Relaxed structures: F-43m CdS(110) on P42/mnm MgF2(101)

4 cells of CdS(110) on 4 of MgF2(101), with [1-1-2] along [1-1-1]; the film is strained by +4.1% and −0.4% in the plane and −1.7% along its normal. The learned potential PET-MAD placed the film on the substrate, for up to three pairs of terminations. DFT then relaxed up to 6 Å on each side of the interface, with the rest of the substrate held and the rest of the film rigid, and the same atoms of each slab alone.

The interface (44 Cd, 128 F, 64 Mg and 44 S atoms), relaxed in r2SCAN+rVV10:
280
Lattice="4.5863 5.495 0 -9.1727 10.99 0 0 0 56" pbc="T T F"
F 0.908 2.258 7.272
F -3.205 5.004 7.27
F 1.381 5.004 7.27
F -3.678 7.753 7.272
F 0.908 7.753 7.272
F -7.792 10.499 7.27
F -3.205 10.499 7.27
F -3.678 13.248 7.272
Mg 0.13 0.723 8.059
Mg -2.424 3.471 8.058
Mg 2.162 3.471 8.058
Mg -4.457 6.218 8.059
Mg 0.13 6.218 8.059
Mg -7.01 8.966 8.058
Mg -2.424 8.966 8.058
Mg -4.457 11.713 8.059
F -1.399 1.837 8.725
F -0.896 4.584 8.726
F 3.69 4.585 8.726
F -5.986 7.332 8.725
F -1.399 7.332 8.725
F -5.483 10.079 8.726
F -0.896 10.079 8.726
F -5.986 12.827 8.725
F 1.39 3.345 9.849
F -3.684 6.093 9.849
F 0.902 6.093 9.849
F -3.196 8.84 9.849
F 1.39 8.84 9.849
F -8.271 11.588 9.849
F -3.684 11.588 9.849
F -3.196 14.335 9.849
Mg -0.021 4.497 10.559
Mg -2.273 7.245 10.559
Mg 2.314 7.245 10.559
Mg -4.607 9.992 10.559
Mg -0.021 9.992 10.559
Mg -6.859 12.74 10.559
Mg -2.273 12.74 10.559
Mg -4.607 15.487 10.559
F -0.897 2.903 11.324
F -1.395 5.651 11.324
F 3.191 5.651 11.324
F -5.484 8.398 11.324
F -0.897 8.398 11.324
F -5.982 11.146 11.324
F -1.395 11.146 11.324
F -5.484 13.893 11.324
F 1.388 1.682 12.334
F -3.681 4.429 12.334
F 0.905 4.429 12.334
F -3.198 7.177 12.334
F 1.388 7.177 12.334
F -8.268 9.924 12.334
F -3.681 9.924 12.334
F -3.198 12.672 12.334
Mg 0 2.84 13.099
Mg -2.293 5.588 13.099
Mg 2.293 5.588 13.099
Mg -4.586 8.335 13.099
Mg 0 8.335 13.099
Mg -6.879 11.083 13.099
Mg -2.293 11.083 13.099
Mg -4.586 13.831 13.099
F -0.905 1.252 13.864
F -1.388 3.999 13.864
F 3.198 3.999 13.864
F -5.491 6.747 13.864
F -0.905 6.747 13.864
F -5.975 9.494 13.864
F -1.388 9.494 13.864
F -5.491 12.242 13.864
F 0.905 2.762 14.86
F -3.198 5.51 14.86
F 1.388 5.51 14.86
F -3.681 8.257 14.86
F 0.905 8.257 14.86
F -7.784 11.005 14.86
F -3.198 11.005 14.86
F -3.681 13.752 14.86
Mg 0 1.173 15.625
Mg -2.293 3.921 15.625
Mg 2.293 3.921 15.625
Mg -4.586 6.668 15.625
Mg 0 6.668 15.625
Mg -6.879 9.416 15.625
Mg -2.293 9.416 15.625
Mg -4.586 12.163 15.625
F -1.388 2.332 16.39
F -0.905 5.08 16.39
F 3.681 5.08 16.39
F -5.975 7.827 16.39
F -1.388 7.827 16.39
F -5.491 10.575 16.39
F -0.905 10.575 16.39
F -5.975 13.322 16.39
F 0.905 1.095 17.387
F -3.198 3.843 17.387
F 1.388 3.842 17.387
F -3.681 6.59 17.387
F 0.905 6.59 17.387
F -7.784 9.338 17.387
F -3.198 9.338 17.387
F -3.682 12.085 17.387
Mg 0 5.001 18.151
Mg -2.293 7.749 18.151
Mg 2.293 7.749 18.151
Mg -4.586 10.496 18.151
Mg 0 10.496 18.151
Mg -6.879 13.244 18.151
Mg -2.293 13.244 18.151
Mg -4.586 15.991 18.151
F -0.905 3.413 18.916
F -1.388 6.16 18.916
F 3.198 6.16 18.916
F -5.491 8.908 18.916
F -0.905 8.907 18.916
F -5.975 11.655 18.916
F -1.388 11.655 18.916
F -5.491 14.403 18.916
F 1.388 2.175 19.913
F -3.682 4.923 19.913
F 0.905 4.923 19.913
F -3.198 7.67 19.913
F 1.388 7.67 19.913
F -8.268 10.418 19.913
F -3.682 10.418 19.913
F -3.198 13.165 19.913
Mg 0 3.334 20.677
Mg -2.293 6.082 20.677
Mg 2.293 6.082 20.677
Mg -4.586 8.829 20.677
Mg 0 8.829 20.677
Mg -6.879 11.577 20.677
Mg -2.293 11.577 20.677
Mg -4.586 14.324 20.677
F -0.883 1.718 21.424
F -1.39 4.485 21.397
F -0.896 7.23 21.439
F -5.487 7.252 21.449
F -1.39 9.995 21.426
F 3.171 4.467 21.475
F -5.99 9.98 21.471
F -5.481 12.733 21.468
F -3.182 6.024 22.436
F 0.902 8.745 22.432
F -3.681 8.816 22.445
F 0.874 3.231 22.472
F 1.399 6.005 22.466
F -7.775 11.496 22.461
F -3.179 11.536 22.462
F -3.697 14.282 22.483
Mg -2.252 4.393 23.14
Mg -0.016 1.601 23.218
Mg -0.004 7.142 23.227
Mg -4.56 7.23 23.198
Mg -2.261 9.945 23.195
Mg -4.565 12.697 23.244
Mg 2.214 4.39 23.285
Mg -6.91 9.934 23.284
F -1.437 2.732 23.878
F -0.876 5.523 23.929
F -1.377 8.356 23.918
F -0.848 11.106 23.912
F 3.656 5.497 23.997
F -5.971 8.371 24.017
F -5.461 11.084 23.973
F -5.994 13.792 24.053
F -3.074 4.375 24.875
F -3.658 7.239 24.939
F 0.851 1.491 25.015
F -3.586 12.595 25.036
F 1.282 4.259 25.103
F 0.761 7.066 25.065
F -3.033 9.934 25.059
F -7.821 9.841 25.173
Mg -4.436 5.507 25.578
Mg 2.298 8.132 25.632
Mg -4.537 10.989 25.685
Mg -2.101 8.34 25.754
Mg -6.907 13.584 25.796
Mg -0.267 5.421 25.859
Mg 4.357 5.436 25.85
Mg -6.734 8.246 25.854
F -0.381 9.27 26.313
F -1.707 6.64 26.407
F -1.126 3.831 26.49
F 2.965 6.577 26.464
F -5.371 9.515 26.541
F -5.804 12.135 26.543
F -1.098 12.159 26.475
F -5.808 14.931 26.73
S 0.924 1.669 28.186
S -2.976 13.914 28.314
S 0.168 5.818 28.433
S -2.153 9.671 28.399
Cd -6.601 10.759 28.465
Cd 1.851 3.979 28.63
Cd -0.106 8.3 28.649
Cd -1.368 12.041 28.788
Cd -0.709 1.444 30.109
Cd -1.71 5.408 30.073
S 1.899 8.579 30.209
S -3.932 6.84 30.265
S -5.073 11.168 30.422
Cd -3.353 9.297 30.547
Cd -4.24 13.569 30.463
S 3.268 4.481 30.577
S 0.687 1.684 32.312
S -0.441 5.766 32.315
Cd 0.468 8.152 32.311
S -1.582 9.735 32.345
Cd 1.489 4.106 32.387
Cd -5.346 6.647 32.402
Cd -6.621 10.93 32.43
S -2.631 13.92 32.401
Cd -0.758 1.282 34.39
S 3.036 4.346 34.389
Cd -1.904 5.403 34.39
S -3.844 7.094 34.389
S 1.889 8.467 34.389
Cd -3.051 9.524 34.39
S -4.99 11.215 34.389
Cd -4.198 13.645 34.39
S 0.742 1.599 36.426
Cd 1.535 4.029 36.427
S -0.404 5.72 36.426
Cd -5.344 6.777 36.427
Cd 0.389 8.15 36.427
S -1.551 9.841 36.426
Cd -6.491 10.898 36.427
S -2.697 13.962 36.426
Cd -0.758 1.282 38.464
S 3.036 4.346 38.464
Cd -1.904 5.403 38.464
S -3.844 7.094 38.464
S 1.889 8.467 38.464
Cd -3.051 9.524 38.464
S -4.99 11.215 38.464
Cd -4.198 13.645 38.464
S 0.742 1.599 40.501
Cd 1.535 4.029 40.502
S -0.404 5.72 40.501
Cd -5.344 6.777 40.502
Cd 0.389 8.15 40.502
S -1.551 9.841 40.501
Cd -6.491 10.898 40.502
S -2.697 13.962 40.501
Cd -0.758 1.282 42.539
S 3.036 4.346 42.538
Cd -1.904 5.403 42.539
S -3.844 7.094 42.538
S 1.889 8.467 42.538
Cd -3.051 9.524 42.539
S -4.99 11.215 42.538
Cd -4.198 13.645 42.539
Cd 1.495 4.024 44.52
Cd -5.384 6.771 44.52
Cd 0.349 8.145 44.52
Cd -6.531 10.893 44.52
S 0.708 1.589 44.599
S -0.439 5.71 44.599
S -1.586 9.832 44.599
S -2.732 13.953 44.599
S 3.009 4.336 46.566
S -3.87 7.084 46.566
S 1.863 8.458 46.566
S -5.017 11.205 46.566
Cd -0.795 1.266 46.701
Cd -1.942 5.388 46.701
Cd -3.088 9.509 46.701
Cd -4.235 13.63 46.701
Cd 1.095 3.953 48.139
Cd -0.052 8.074 48.139
Cd -6.931 10.822 48.139
Cd -1.198 12.195 48.139
S 0.624 1.596 48.746
S -0.523 5.717 48.746
S -1.669 9.839 48.746
S -2.816 13.96 48.746

The strained slab of F-43m CdS(110) alone (44 Cd and 44 S atoms), relaxed in r2SCAN+rVV10:
88
Lattice="4.5863 5.495 0 -9.1727 10.99 0 0 0 33.6" pbc="T T F"
S 0.633 1.611 6.518
S -0.513 5.732 6.518
S -1.659 9.854 6.52
S -2.805 13.975 6.519
Cd 1.103 3.969 7.123
Cd -0.044 8.09 7.123
Cd -6.924 10.837 7.122
Cd -1.19 12.211 7.124
Cd -0.788 1.281 8.566
Cd -1.935 5.402 8.565
Cd -3.082 9.524 8.566
Cd -4.228 13.644 8.566
S 3.016 4.351 8.7
S -3.864 7.098 8.7
S 1.869 8.472 8.699
S -5.011 11.219 8.7
S 0.714 1.598 10.666
Cd 1.5 4.032 10.744
S -0.433 5.72 10.666
Cd -5.382 6.777 10.745
Cd 0.354 8.154 10.743
S -1.579 9.841 10.665
Cd -6.526 10.9 10.744
S -2.726 13.962 10.666
Cd -0.751 1.282 12.726
S 3.043 4.347 12.725
Cd -1.897 5.404 12.726
S -3.837 7.094 12.725
S 1.896 8.468 12.725
Cd -3.044 9.525 12.726
S -4.983 11.216 12.725
Cd -4.19 13.646 12.726
S 0.75 1.599 14.762
Cd 1.543 4.03 14.763
S -0.397 5.721 14.762
Cd -5.337 6.777 14.763
Cd 0.396 8.151 14.763
S -1.543 9.842 14.762
Cd -6.484 10.899 14.763
S -2.69 13.963 14.762
Cd -0.751 1.282 16.8
S 3.043 4.347 16.799
Cd -1.897 5.404 16.8
S -3.837 7.094 16.799
S 1.896 8.468 16.799
Cd -3.044 9.525 16.8
S -4.983 11.216 16.799
Cd -4.19 13.646 16.8
S 0.75 1.599 18.837
Cd 1.543 4.03 18.838
S -0.397 5.721 18.837
Cd -5.337 6.777 18.838
Cd 0.396 8.151 18.838
S -1.543 9.842 18.837
Cd -6.484 10.899 18.838
S -2.69 13.963 18.837
Cd -0.751 1.282 20.875
S 3.043 4.347 20.875
Cd -1.897 5.404 20.875
S -3.837 7.094 20.875
S 1.896 8.468 20.875
Cd -3.044 9.525 20.875
S -4.983 11.216 20.875
Cd -4.19 13.646 20.875
S 0.715 1.59 22.935
Cd 1.502 4.025 22.856
S -0.432 5.711 22.935
Cd -5.377 6.772 22.856
Cd 0.356 8.146 22.856
S -1.578 9.833 22.935
Cd -6.524 10.893 22.856
S -2.725 13.954 22.935
S 3.017 4.337 24.902
S -3.863 7.085 24.902
S 1.87 8.458 24.902
S -5.009 11.206 24.902
Cd -0.788 1.267 25.037
Cd -1.934 5.388 25.037
Cd -3.081 9.51 25.037
Cd -4.228 13.631 25.037
Cd 1.102 3.953 26.474
Cd -0.044 8.075 26.474
Cd -6.924 10.822 26.474
Cd -1.191 12.196 26.474
S 0.631 1.597 27.082
S -0.515 5.718 27.082
S -1.662 9.839 27.082
S -2.809 13.961 27.082
